Relaxed structures from a DFT study of H on N's site in Al7BN8 (Cm)

They can include metastable forms and reference structures, such as a clean host or a free molecule. Learned potentials proposed many of the starting structures, and made any amorphous part.

A periodic cell (Al42B6HN47), relaxed in r2SCAN:
96
Lattice="9.7657 0 0.0055 4.8829 -9.1373 0.0027 -0.0177 0 -10.5579" pbc="T T T"
Al 4.974 -6.105 -10.516
N 12.86 -6.134 -10.493
N 7.977 -3.003 -10.496
Al 9.857 -3.031 -10.513
N 3.107 0 -10.531
Al 4.98 0.001 -10.54
Al 9.745 0.001 -10.547
Al 12.206 -7.656 -9.576
N 5.484 -7.643 -9.612
Al 7.367 -7.644 -9.638
N 10.306 -7.569 -9.634
Al 2.47 -4.621 -9.634
N 10.353 -4.588 -9.625
N 5.47 -4.548 -9.627
Al 7.353 -4.517 -9.631
N 5.423 -1.566 -9.636
Al 2.485 -1.494 -9.64
Al 7.322 -1.482 -9.579
N 10.367 -1.492 -9.609
H 11.554 -9.135 -8.558
Al 4.957 -1.506 -7.851
N 7.925 -7.765 -7.771
Al 4.956 -7.581 -7.834
Al 9.838 -7.63 -7.85
N 3.034 -4.672 -7.787
Al 4.949 -4.568 -7.848
Al 9.832 -4.569 -7.846
N 7.919 -4.468 -7.785
Al 9.838 -1.555 -7.832
N 3.043 -1.374 -7.775
N 12.821 -7.401 -7.728
N 7.935 -1.738 -7.73
Al 7.392 -0.001 -7.088
N 5.554 -6.073 -6.975
Al 7.389 -6.095 -6.958
N 10.592 -6.111 -6.993
B 12.251 -6.08 -6.97
B 7.366 -3.059 -6.971
N 10.434 -3.064 -6.973
Al 2.505 -3.043 -6.962
N 5.709 -3.026 -6.994
N 0.808 0.001 -7.008
B 2.443 -0.002 -6.983
N 12.746 -6.072 -5.369
N 7.863 -3.067 -5.371
N 2.981 -0.001 -5.401
Al 4.877 -6.086 -5.263
Al 9.758 -3.051 -5.26
Al 0.088 0.001 -5.267
Al 4.876 0 -5.287
N 7.956 0 -5.305
N 8.012 -6.093 -5.23
Al 9.886 -6.087 -5.241
Al 5.003 -3.052 -5.243
N 3.129 -3.044 -5.234
N 5.479 -7.6 -4.356
Al 7.366 -7.586 -4.353
N 10.372 -7.643 -4.364
Al 12.253 -7.641 -4.374
Al 2.483 -1.553 -4.357
N 5.489 -1.494 -4.366
Al 7.37 -1.497 -4.376
N 10.362 -1.537 -4.354
N 5.49 -4.593 -4.338
Al 7.371 -4.605 -4.336
Al 2.489 -4.534 -4.339
N 10.374 -4.544 -4.336
Al 4.945 -7.627 -2.571
Al 9.831 -7.607 -2.573
Al 4.946 -4.559 -2.561
Al 9.828 -4.577 -2.559
Al 4.948 -1.53 -2.574
Al 9.829 -1.509 -2.569
N 12.794 -7.741 -2.534
N 7.914 -7.491 -2.513
N 7.91 -4.689 -2.493
N 3.028 -4.45 -2.496
N 3.03 -1.649 -2.516
N 7.913 -1.397 -2.536
N 10.583 -9.136 -1.735
N 5.691 -6.094 -1.721
B 7.325 -6.083 -1.698
N 10.418 -6.094 -1.71
Al 12.26 -6.111 -1.672
B 2.442 -3.056 -1.702
N 5.534 -3.042 -1.711
Al 7.377 -3.027 -1.675
N 10.574 -3.042 -1.718
N 0.655 0.001 -1.713
Al 2.492 -0.001 -1.698
B 7.346 -0.001 -1.724
N 7.873 -0.001 -0.164
N 7.849 -6.079 -0.11
N 2.965 -3.06 -0.113
Al 9.743 -6.075 0.002
Al 4.86 -3.062 0.001

A periodic cell (Al42B6HN47, charge -2), relaxed in r2SCAN:
96
Lattice="9.7657 0 0.0055 4.8829 -9.1373 0.0027 -0.0177 0 -10.5579" pbc="T T T"
N 8.022 -9.12 -10.545
Al 9.909 -9.125 -10.532
Al 14.582 -9.12 -10.519
Al 4.998 -6.084 -10.541
N 12.886 -6.129 -10.514
Al 4.886 -3.019 -10.524
N 7.995 -2.982 -10.503
Al 9.869 -3.03 -10.531
Al 2.482 -1.472 -9.66
N 10.375 -1.496 -9.654
Al 12.303 -7.71 -9.562
N 5.517 -7.612 -9.648
Al 7.395 -7.635 -9.635
N 10.386 -7.578 -9.637
Al 2.496 -4.609 -9.644
N 10.378 -4.582 -9.646
N 5.49 -4.54 -9.642
Al 7.376 -4.506 -9.638
N 5.488 -1.52 -9.597
Al 7.411 -1.398 -9.549
Al 4.873 -7.638 -7.887
Al 4.948 -4.597 -7.861
Al 9.835 -4.538 -7.861
Al 9.759 -1.475 -7.884
N 7.974 -7.761 -7.785
Al 9.943 -7.638 -7.834
N 3.034 -4.595 -7.804
N 7.939 -4.525 -7.808
Al 4.991 -1.51 -7.78
N 3.016 -1.348 -7.845
N 12.745 -7.24 -7.696
N 7.859 -1.858 -7.693
Al 12.391 -9.113 -7.245
N 5.724 -9.122 -7.015
B 7.34 -9.131 -7.022
N 5.535 -6.125 -7.008
Al 7.383 -6.13 -6.984
N 10.579 -6.032 -6.987
B 12.218 -5.989 -6.959
N 5.745 -3.137 -7.025
B 7.348 -3.141 -6.985
Al 2.486 -2.973 -6.994
N 10.407 -3.004 -7.01
H 4.57 -1.342 -6.259
N 7.847 -9.1 -5.381
N 12.869 -9.127 -5.372
N 12.745 -6.023 -5.363
N 7.881 -3.086 -5.36
Al 4.996 -9.115 -5.288
Al 4.875 -6.055 -5.287
Al 9.871 -6.074 -5.256
Al 4.996 -2.955 -5.302
Al 9.764 -3.036 -5.284
Al 4.883 -0.071 -5.335
N 7.995 -6.078 -5.241
N 3.103 -3.017 -5.246
N 10.368 -7.655 -4.416
N 5.478 -7.57 -4.366
Al 7.363 -7.57 -4.368
Al 12.254 -7.631 -4.447
N 5.474 -4.545 -4.361
Al 2.485 -1.521 -4.37
Al 7.407 -1.489 -4.415
N 10.367 -1.52 -4.361
Al 7.355 -4.586 -4.348
Al 2.492 -4.505 -4.346
N 10.375 -4.533 -4.342
N 5.56 -1.487 -4.292
N 12.794 -7.713 -2.603
Al 4.942 -7.613 -2.59
Al 9.842 -7.605 -2.614
Al 9.834 -4.568 -2.57
Al 4.956 -4.526 -2.577
Al 4.962 -1.518 -2.567
Al 9.842 -1.488 -2.576
N 7.94 -1.398 -2.577
N 7.922 -7.473 -2.531
N 7.915 -4.679 -2.499
N 3.037 -4.427 -2.499
N 3.037 -1.632 -2.524
N 10.573 -9.118 -1.758
B 12.232 -9.128 -1.785
N 5.543 -9.113 -1.707
Al 7.384 -9.116 -1.699
N 5.705 -6.073 -1.745
B 7.345 -6.065 -1.712
N 10.43 -6.093 -1.73
Al 12.275 -6.109 -1.694
B 2.464 -3.043 -1.707
N 5.547 -3.024 -1.691
Al 7.391 -3 -1.682
N 10.588 -3.033 -1.733
N 12.729 -9.122 -0.315
N 7.883 -6.072 -0.124
N 2.996 -3.038 -0.124
Al 9.788 -6.09 0.004

A periodic cell (Al42B6HN47, charge -2, atomic moments summing to 0.7 μB), relaxed in r2SCAN:
96
Lattice="9.7657 0 0.0055 4.8829 -9.1373 0.0027 -0.0177 0 -10.5579" pbc="T T T"
Al 4.977 -6.108 -10.519
Al 9.739 -6.084 -10.537
N 12.861 -6.139 -10.494
Al 4.854 -3.052 -10.538
N 7.977 -2.998 -10.496
Al 9.859 -3.03 -10.516
N 3.118 -0.001 -10.527
Al 4.996 0 -10.502
Al 9.705 0 -10.483
N 5.511 -7.622 -9.628
Al 7.385 -7.644 -9.62
N 10.318 -7.563 -9.605
Al 2.471 -4.619 -9.631
N 5.471 -4.557 -9.633
N 10.354 -4.579 -9.63
Al 7.354 -4.52 -9.629
N 5.433 -1.573 -9.605
Al 2.499 -1.494 -9.623
N 10.391 -1.515 -9.626
Al 12.229 -7.687 -9.541
Al 7.344 -1.45 -9.542
H 11.597 -9.134 -8.606
Al 4.872 -7.672 -7.867
Al 9.752 -1.465 -7.863
N 7.94 -7.762 -7.779
Al 9.897 -7.593 -7.763
N 3.028 -4.626 -7.794
Al 4.934 -4.625 -7.849
N 7.913 -4.515 -7.794
Al 9.815 -4.513 -7.847
Al 5.006 -1.546 -7.763
N 3.051 -1.38 -7.784
N 12.762 -7.292 -7.702
N 7.874 -1.843 -7.702
Al 12.295 -9.133 -7.147
N 5.527 -6.145 -6.992
Al 7.368 -6.136 -6.971
N 10.587 -5.976 -6.986
B 12.213 -6.012 -6.971
N 5.705 -3.16 -6.987
B 7.327 -3.124 -6.969
Al 2.481 -3.004 -6.974
N 10.405 -2.993 -6.99
N 0.854 0 -6.983
B 2.467 -0.003 -6.983
Al 4.948 -0.003 -5.454
N 7.862 -3.087 -5.353
N 3.01 -0.001 -5.409
Al 4.875 -6.096 -5.272
Al 9.885 -6.097 -5.253
N 12.746 -6.051 -5.35
Al 5.002 -3.039 -5.255
Al 9.757 -3.041 -5.269
Al 0.104 0 -5.271
N 7.971 0 -5.328
N 8.002 -6.099 -5.234
N 3.119 -3.039 -5.237
Al 7.387 -7.604 -4.365
N 10.376 -7.649 -4.355
Al 12.246 -7.639 -4.397
Al 2.503 -1.534 -4.367
N 5.496 -1.488 -4.356
Al 7.365 -1.499 -4.399
N 5.492 -7.603 -4.344
N 5.483 -4.596 -4.334
Al 7.365 -4.612 -4.337
Al 2.483 -4.526 -4.339
N 10.367 -4.54 -4.332
N 10.374 -1.533 -4.343
N 12.795 -7.734 -2.552
Al 4.945 -7.635 -2.566
Al 9.831 -7.617 -2.581
Al 4.944 -4.554 -2.561
Al 9.825 -4.582 -2.559
Al 4.949 -1.519 -2.582
Al 9.83 -1.501 -2.563
N 7.915 -1.405 -2.554
N 7.911 -7.494 -2.51
N 7.907 -4.692 -2.489
N 3.025 -4.446 -2.491
N 3.028 -1.645 -2.514
N 10.568 -9.136 -1.726
N 5.69 -6.091 -1.724
B 7.33 -6.084 -1.693
N 10.415 -6.099 -1.705
Al 12.258 -6.119 -1.672
B 2.446 -3.057 -1.696
N 5.531 -3.036 -1.706
Al 7.374 -3.02 -1.675
N 10.573 -3.044 -1.721
N 0.645 0.001 -1.68
Al 2.486 -0.001 -1.682
B 7.336 -0.001 -1.731
N 7.843 -0.001 -0.23
N 7.861 -6.078 -0.116
N 2.976 -3.062 -0.118

A periodic cell (Al42B6HN47, charge -4), relaxed in r2SCAN:
96
Lattice="9.7657 0 0.0055 4.8829 -9.1373 0.0027 -0.0177 0 -10.5579" pbc="T T T"
Al 5.039 -0.014 -10.552
N 12.879 -6.166 -10.491
Al 4.984 -6.098 -10.531
Al 9.777 -6.12 -10.521
Al 9.875 -3.065 -10.537
N 8.002 -2.998 -10.509
Al 7.394 -7.663 -9.712
N 5.512 -7.641 -9.676
N 5.523 -1.56 -9.654
Al 2.529 -1.512 -9.707
N 10.411 -1.526 -9.668
N 10.393 -7.621 -9.604
Al 2.501 -4.648 -9.616
N 10.381 -4.601 -9.623
N 5.502 -4.547 -9.635
Al 7.388 -4.511 -9.613
Al 7.441 -1.403 -9.564
Al 12.315 -7.764 -9.543
N 7.927 -7.782 -7.896
Al 4.896 -7.65 -7.903
Al 4.966 -4.595 -7.852
Al 9.775 -1.518 -7.903
N 3.102 -1.404 -7.875
Al 9.901 -7.684 -7.779
N 3.068 -4.619 -7.786
Al 9.85 -4.551 -7.842
N 7.935 -4.543 -7.771
Al 5.076 -1.462 -7.849
N 12.776 -7.278 -7.693
N 7.895 -1.908 -7.702
Al 7.486 -0.032 -7.254
N 0.821 -0.018 -7.079
B 2.477 -0.02 -7.1
Al 7.399 -6.197 -6.975
N 5.554 -6.134 -7.013
N 10.641 -6.022 -7.021
B 12.257 -6.01 -6.974
N 5.708 -3.09 -6.997
B 7.367 -3.148 -6.959
Al 2.525 -2.984 -6.98
N 10.442 -3.017 -7.005
H 9.527 -7.852 -6.233
N 2.914 -0.051 -5.613
N 12.794 -6.041 -5.362
N 7.889 -3.126 -5.365
N 8.018 -0.011 -5.386
Al 9.896 -6.182 -5.291
Al 4.919 -6.111 -5.28
Al 5.002 -3.055 -5.261
Al 9.793 -3.068 -5.275
Al 0.159 -0.022 -5.313
N 8.005 -6.171 -5.217
N 3.13 -3.018 -5.226
Al 9.644 -9.054 -5.13
Al 7.4 -1.503 -4.452
N 5.516 -7.623 -4.368
Al 12.322 -7.649 -4.415
N 5.512 -4.603 -4.351
N 10.375 -4.583 -4.357
N 10.396 -1.558 -4.37
N 5.524 -1.497 -4.424
Al 7.435 -7.746 -4.273
N 10.489 -7.605 -4.272
Al 7.4 -4.655 -4.333
Al 2.495 -4.532 -4.344
Al 2.555 -1.442 -4.3
N 12.862 -7.751 -2.58
Al 9.768 -7.662 -2.579
Al 5.007 -7.635 -2.58
Al 9.837 -4.627 -2.569
Al 4.95 -4.548 -2.574
Al 4.879 -1.47 -2.636
Al 9.875 -1.533 -2.592
N 7.952 -1.412 -2.612
N 7.924 -4.64 -2.489
N 3.039 -4.53 -2.498
N 7.875 -7.285 -2.406
N 2.997 -1.875 -2.436
Al 2.595 -0.017 -1.895
N 5.741 -0.013 -1.75
B 7.385 -0.008 -1.798
Al 12.273 -6.179 -1.684
N 5.688 -6.056 -1.717
N 10.427 -6.137 -1.69
B 7.356 -6.029 -1.679
B 2.472 -3.132 -1.7
N 10.573 -3.103 -1.724
N 5.542 -3.011 -1.748
Al 7.389 -2.985 -1.701
N 0.714 -0.021 -1.739
N 7.893 -0.016 -0.336
N 7.889 -6.046 -0.075
N 3.01 -3.12 -0.096
N 3.173 -0.019 -0.071
Al 4.915 -3.044 -0.011
Al 9.766 -0.016 -0.01

A periodic cell (Al42B6HN47, charge -3, atomic moments summing to 0.4 μB), relaxed in r2SCAN:
96
Lattice="9.7657 0 0.0055 4.8829 -9.1373 0.0027 -0.0177 0 -10.5579" pbc="T T T"
N 12.887 -6.163 -10.492
Al 4.995 -6.102 -10.534
Al 9.781 -6.118 -10.524
Al 9.886 -3.06 -10.538
N 8.01 -3.001 -10.508
Al 5.035 -0.011 -10.546
Al 9.734 -0.017 -10.55
Al 7.384 -7.666 -9.694
N 5.507 -7.642 -9.668
Al 2.526 -1.506 -9.68
N 10.409 -1.526 -9.656
N 10.389 -7.619 -9.599
Al 2.504 -4.641 -9.626
N 5.506 -4.551 -9.641
N 10.384 -4.6 -9.63
Al 7.391 -4.521 -9.626
N 5.518 -1.556 -9.649
Al 7.434 -1.414 -9.563
Al 12.31 -7.753 -9.544
N 7.917 -7.783 -7.881
Al 4.898 -7.653 -7.895
Al 4.967 -4.597 -7.858
Al 9.774 -1.51 -7.892
Al 9.886 -7.635 -7.783
N 3.07 -4.616 -7.796
N 7.934 -4.539 -7.783
Al 9.848 -4.543 -7.849
Al 5.066 -1.493 -7.848
N 3.101 -1.393 -7.84
N 12.769 -7.28 -7.691
N 7.882 -1.902 -7.699
Al 7.512 -0.029 -7.251
B 2.476 -0.014 -7.067
Al 7.393 -6.182 -6.981
N 5.549 -6.133 -7.011
N 10.646 -6.007 -7.022
B 12.256 -6 -6.974
B 7.36 -3.154 -6.955
N 5.71 -3.098 -6.99
Al 2.521 -2.995 -6.982
N 10.437 -3.015 -7.004
N 0.838 -0.016 -7.049
H 9.475 -7.796 -6.259
N 2.961 -0.048 -5.529
N 12.789 -6.049 -5.36
N 7.884 -3.12 -5.362
N 8.007 -0.012 -5.38
Al 9.744 -9.063 -5.293
Al 9.89 -6.185 -5.298
Al 4.912 -6.107 -5.28
Al 4.999 -3.06 -5.258
Al 9.785 -3.078 -5.277
Al 0.142 -0.024 -5.302
N 7.998 -6.154 -5.225
N 3.125 -3.032 -5.231
N 5.512 -7.624 -4.368
Al 12.312 -7.649 -4.412
N 10.375 -4.593 -4.358
N 10.387 -1.564 -4.368
N 5.506 -1.487 -4.421
Al 7.391 -1.506 -4.447
Al 7.418 -7.7 -4.318
N 10.467 -7.639 -4.289
N 5.51 -4.602 -4.346
Al 7.396 -4.648 -4.337
Al 2.494 -4.542 -4.347
Al 2.527 -1.492 -4.33
N 12.849 -7.749 -2.577
Al 4.992 -7.642 -2.582
Al 9.819 -7.637 -2.573
Al 4.957 -4.561 -2.571
Al 9.845 -4.617 -2.571
Al 4.928 -1.506 -2.623
Al 9.86 -1.53 -2.591
N 7.94 -1.417 -2.606
N 7.911 -7.367 -2.451
N 7.929 -4.668 -2.493
N 3.043 -4.503 -2.501
N 3.028 -1.803 -2.472
Al 2.559 -0.021 -1.822
N 5.72 -0.016 -1.757
B 7.377 -0.012 -1.794
Al 12.286 -6.161 -1.679
N 5.706 -6.08 -1.727
B 7.365 -6.059 -1.692
N 10.441 -6.125 -1.693
B 2.479 -3.108 -1.704
N 10.588 -3.085 -1.733
N 5.554 -3.028 -1.739
Al 7.399 -3.006 -1.694
N 0.696 -0.022 -1.727
N 7.878 -0.017 -0.325
N 7.893 -6.07 -0.095
N 3.013 -3.097 -0.106
Al 4.917 -3.047 -0.003
N 3.167 -0.018 -0.046

A periodic cell (Al42B6HN47, charge -1, atomic moments summing to 0.4 μB), relaxed in r2SCAN:
96
Lattice="9.7657 0 0.0055 4.8829 -9.1373 0.0027 -0.0177 0 -10.5579" pbc="T T T"
Al 9.726 -6.074 -10.551
Al 14.626 -9.135 -10.548
Al 4.972 -6.111 -10.52
N 12.857 -6.134 -10.497
Al 4.841 -3.058 -10.538
N 7.968 -2.999 -10.491
Al 9.849 -3.025 -10.515
N 3.101 -0.001 -10.531
Al 4.976 0.001 -10.501
Al 12.196 -7.655 -9.563
N 5.485 -7.645 -9.616
Al 7.377 -7.645 -9.627
N 10.3 -7.555 -9.618
Al 2.471 -4.616 -9.636
N 5.471 -4.56 -9.634
N 10.355 -4.577 -9.635
Al 7.353 -4.522 -9.631
N 5.406 -1.573 -9.597
Al 2.48 -1.493 -9.632
Al 7.303 -1.477 -9.554
N 10.355 -1.489 -9.613
H 11.578 -9.123 -8.6
Al 4.953 -4.601 -7.852
Al 9.832 -4.54 -7.853
N 7.932 -7.759 -7.779
Al 4.944 -7.592 -7.835
Al 9.884 -7.594 -7.79
N 3.043 -4.662 -7.795
N 7.93 -4.479 -7.797
Al 4.96 -1.549 -7.762
Al 9.815 -1.54 -7.83
N 3.015 -1.388 -7.788
N 12.822 -7.379 -7.732
N 7.916 -1.738 -7.719
Al 12.162 -9.111 -7.07
N 5.687 -9.135 -7.01
N 5.558 -6.098 -6.974
Al 7.396 -6.104 -6.967
B 12.245 -6.056 -6.978
N 10.608 -6.013 -6.995
N 5.729 -3.128 -6.996
B 7.352 -3.075 -6.973
Al 2.496 -3.038 -6.969
N 10.425 -3.039 -6.973
B 2.447 -0.011 -6.991
N 12.753 -6.071 -5.363
N 7.868 -3.069 -5.362
N 2.997 -0.003 -5.425
Al 4.933 -0.034 -5.426
Al 4.883 -6.088 -5.261
Al 9.9 -6.097 -5.25
Al 9.761 -3.051 -5.258
Al 5.016 -3.035 -5.253
Al 0.085 0.001 -5.275
N 7.956 -0.001 -5.304
N 8.019 -6.093 -5.236
N 3.133 -3.045 -5.241
N 10.366 -7.662 -4.365
N 5.493 -7.604 -4.359
Al 7.389 -7.599 -4.372
Al 12.24 -7.645 -4.379
Al 2.501 -1.542 -4.372
Al 7.365 -1.496 -4.374
N 10.372 -1.534 -4.356
N 5.491 -4.591 -4.333
Al 7.372 -4.607 -4.341
Al 2.494 -4.532 -4.345
N 10.378 -4.545 -4.331
N 5.497 -1.495 -4.338
Al 4.947 -7.627 -2.581
Al 9.835 -7.619 -2.58
Al 4.946 -4.553 -2.559
Al 9.827 -4.581 -2.56
Al 4.95 -1.524 -2.569
Al 9.832 -1.508 -2.575
N 12.796 -7.738 -2.532
N 7.915 -7.494 -2.518
N 7.908 -4.69 -2.491
N 3.027 -4.446 -2.495
N 3.029 -1.647 -2.518
N 7.918 -1.4 -2.528
N 5.539 -9.135 -1.714
N 5.689 -6.095 -1.725
B 7.325 -6.085 -1.701
N 10.414 -6.099 -1.71
Al 12.256 -6.111 -1.675
B 2.442 -3.054 -1.703
N 5.53 -3.04 -1.696
Al 7.372 -3.026 -1.671
N 10.57 -3.04 -1.72
Al 2.494 0 -1.699
N 5.696 0 -1.711
B 7.345 -0.003 -1.704
N 7.872 -0.001 -0.165
N 7.848 -6.081 -0.117
N 2.962 -3.056 -0.116

A periodic cell (Al42B6HN47, charge +1, atomic moments summing to 0.4 μB), relaxed in r2SCAN:
96
Lattice="9.7657 0 0.0055 4.8829 -9.1373 0.0027 -0.0177 0 -10.5579" pbc="T T T"
Al -0.014 0 -10.551
Al 9.883 -9.136 -10.545
Al 5.008 -6.092 -10.533
N 12.896 -6.093 -10.528
N 8.013 -3.044 -10.53
Al 9.891 -3.044 -10.53
N 3.127 0 -10.534
N 10.365 -7.574 -9.659
Al 12.25 -7.581 -9.655
N 5.481 -1.559 -9.657
Al 7.365 -1.556 -9.656
Al 2.495 -1.491 -9.65
N 5.497 -7.639 -9.626
Al 7.377 -7.647 -9.649
Al 2.485 -4.606 -9.645
N 10.37 -4.594 -9.626
N 5.487 -4.542 -9.629
Al 7.368 -4.533 -9.642
N 10.38 -1.496 -9.623
Al 4.964 -7.596 -7.857
Al 9.839 -7.58 -7.9
Al 4.952 -4.58 -7.857
Al 9.835 -4.556 -7.854
Al 4.957 -1.553 -7.896
Al 9.846 -1.539 -7.853
H 10.771 -9.13 -7.813
N 7.955 -7.768 -7.776
N 12.793 -7.478 -7.79
N 3.035 -4.695 -7.793
N 7.919 -4.444 -7.79
N 7.907 -1.661 -7.791
N 3.071 -1.372 -7.778
N 5.7 -9.136 -7.012
N 5.549 -6.089 -6.992
Al 7.388 -6.09 -6.967
N 10.593 -6.119 -7.003
B 12.234 -6.088 -6.98
B 7.349 -3.051 -6.981
Al 2.504 -3.049 -6.97
N 5.71 -3.018 -7.004
N 10.429 -3.047 -6.989
B 2.456 -0.002 -6.976
Al 7.47 0 -7.024
N 12.745 -6.092 -5.396
N 7.862 -3.047 -5.398
N 2.949 -0.002 -5.382
Al 4.878 -6.09 -5.274
Al 9.759 -3.048 -5.271
Al 0.119 0.001 -5.257
N 7.974 -0.001 -5.277
N 8.013 -6.096 -5.244
Al 9.885 -6.093 -5.242
N 3.131 -3.043 -5.247
Al 5.003 -3.046 -5.244
Al 4.822 -0.003 -5.176
N 5.474 -7.592 -4.353
Al 12.255 -7.64 -4.358
N 5.494 -4.594 -4.357
Al 7.375 -4.602 -4.359
Al 2.493 -4.538 -4.362
N 10.378 -4.544 -4.356
Al 2.47 -1.567 -4.35
Al 7.372 -1.5 -4.359
N 10.356 -1.544 -4.351
Al 7.355 -7.573 -4.348
N 10.377 -7.633 -4.341
N 5.494 -1.507 -4.34
Al 4.949 -7.626 -2.568
Al 9.833 -7.599 -2.559
Al 4.955 -4.561 -2.577
Al 9.837 -4.575 -2.576
Al 4.949 -1.539 -2.558
Al 9.833 -1.51 -2.565
N 12.799 -7.745 -2.518
N 7.918 -7.491 -2.515
N 7.92 -4.696 -2.517
N 3.038 -4.443 -2.52
N 3.034 -1.649 -2.518
N 7.918 -1.395 -2.52
N 5.541 -9.136 -1.706
N 10.59 -9.136 -1.735
N 5.708 -6.091 -1.734
B 7.335 -6.088 -1.716
N 10.43 -6.085 -1.716
Al 12.271 -6.091 -1.697
B 2.452 -3.051 -1.719
N 5.547 -3.052 -1.714
Al 7.387 -3.048 -1.699
N 10.591 -3.044 -1.731
Al 2.498 -0.001 -1.701
B 7.336 -0.001 -1.726
N 7.866 -6.088 -0.114
N 2.981 -3.051 -0.116
N 7.867 -0.001 -0.112
Al 9.76 -6.072 -0.01
Al 4.876 -3.062 -0.008

A periodic cell (Al42B6HN47, charge +2), relaxed in r2SCAN:
96
Lattice="9.7657 0 0.0055 4.8829 -9.1373 0.0027 -0.0177 0 -10.5579" pbc="T T T"
Al 5.019 -6.092 -10.542
N 12.906 -6.094 -10.527
N 8.023 -3.045 -10.53
Al 9.902 -3.046 -10.54
N 3.124 -0.001 -10.542
Al 4.997 0 -10.547
Al 12.225 -7.584 -9.683
Al 7.343 -1.555 -9.687
N 5.502 -7.66 -9.608
Al 7.391 -7.66 -9.644
N 10.357 -7.585 -9.644
Al 2.489 -4.604 -9.646
N 10.373 -4.588 -9.624
N 5.49 -4.549 -9.627
Al 7.372 -4.535 -9.643
N 5.475 -1.552 -9.647
Al 2.507 -1.478 -9.648
N 10.384 -1.478 -9.606
Al 9.914 -7.597 -7.86
Al 4.813 -7.475 -7.937
Al 4.954 -4.582 -7.854
Al 9.837 -4.555 -7.852
Al 9.695 -1.662 -7.934
Al 5.029 -1.54 -7.863
N 7.962 -7.789 -7.771
N 12.735 -7.486 -7.809
N 3.034 -4.684 -7.789
N 7.918 -4.455 -7.787
N 7.851 -1.655 -7.814
N 3.077 -1.35 -7.775
N 5.546 -6.128 -6.992
Al 7.393 -6.108 -6.967
N 10.586 -6.063 -6.989
B 12.196 -6.047 -6.965
N 5.699 -3.074 -6.992
B 7.313 -3.089 -6.97
Al 2.509 -3.03 -6.97
N 10.428 -3.01 -6.989
H 0.344 -0.004 -7.024
B 2.995 0 -7
N 5.533 0 -6.986
Al 7.368 -0.001 -6.985
N 3.014 0 -5.456
N 12.743 -6.088 -5.398
N 7.859 -3.05 -5.402
Al 4.874 -6.089 -5.27
N 8.015 -6.089 -5.252
N 3.131 -3.049 -5.254
Al 9.757 -3.049 -5.268
Al 9.886 -6.077 -5.235
Al 5.002 -3.061 -5.239
Al 4.943 0 -5.241
N 7.965 -0.001 -5.249
Al 0.023 -0.002 -5.144
N 5.513 -7.605 -4.384
Al 7.4 -7.577 -4.369
N 5.496 -4.606 -4.352
Al 7.377 -4.606 -4.35
Al 2.493 -4.531 -4.352
Al 2.517 -1.561 -4.371
N 10.396 -1.535 -4.38
N 10.371 -7.625 -4.344
Al 12.241 -7.625 -4.346
N 10.379 -4.531 -4.349
N 5.489 -1.513 -4.347
Al 7.358 -1.514 -4.349
Al 4.965 -7.625 -2.576
Al 9.842 -7.599 -2.56
Al 4.961 -4.556 -2.571
Al 9.844 -4.582 -2.569
Al 4.96 -1.539 -2.564
Al 9.848 -1.514 -2.572
N 12.816 -7.738 -2.523
N 7.925 -7.495 -2.526
N 7.927 -4.705 -2.511
N 3.044 -4.433 -2.513
N 3.042 -1.644 -2.528
N 7.933 -1.4 -2.526
N 5.715 -6.099 -1.739
B 7.341 -6.093 -1.724
N 10.437 -6.088 -1.704
Al 12.277 -6.085 -1.697
Al 7.394 -3.053 -1.699
B 2.458 -3.046 -1.726
N 5.554 -3.049 -1.707
N 10.599 -3.04 -1.736
N 0.665 -0.001 -1.718
Al 2.505 -0.001 -1.709
N 5.717 0 -1.739
B 7.341 0 -1.732
N 7.863 -6.098 -0.107
N 2.981 -3.041 -0.109
N 7.87 0 -0.128
Al 9.761 -6.079 0.002
Al 4.879 -3.058 -0.001
Al 9.764 0 -0.003
